Relaxed crystal structures

SbTe (P-3m1), relaxed in vdW-DF-cx:
{"group": "P-3m1", "cell": {"a": 4.3, "c": 23.584}, "sites": [["Sb", "2c", 0, 0, 0.1274], ["Sb", "2d", "1/3", "2/3", 0.2932], ["Sb", "2d", "1/3", "2/3", 0.5329], ["Te", "2c", 0, 0, 0.3662], ["Te", "2d", "1/3", "2/3", 0.0549], ["Te", "2d", "1/3", "2/3", 0.7894]]}

SnSbTe3 (P21/m), relaxed in vdW-DF-cx:
{"group": "P2_1/m", "cell": {"a": 7.27, "b": 4.237, "c": 10.262, "beta": 90.04}, "sites": [["Sn", "2e", 0.0836, 0.25, 0.194], ["Sb", "2e", 0.4123, 0.25, 0.8063], ["Te", "2e", 0.0816, 0.25, 0.6364], ["Te", "2e", 0.4217, 0.25, 0.3625], ["Te", "2e", 0.75, 0.25, 0.9989]]}

GeSiTe3 (P-31m), relaxed in vdW-DF-cx:
{"group": "P-31m", "cell": {"a": 6.87, "c": 6.865}, "sites": [["Ge", "2c", "1/3", "2/3", 0], ["Si", "2e", 0, 0, 0.1689], ["Te", "6k", 0.3517, 0, 0.2778]]}
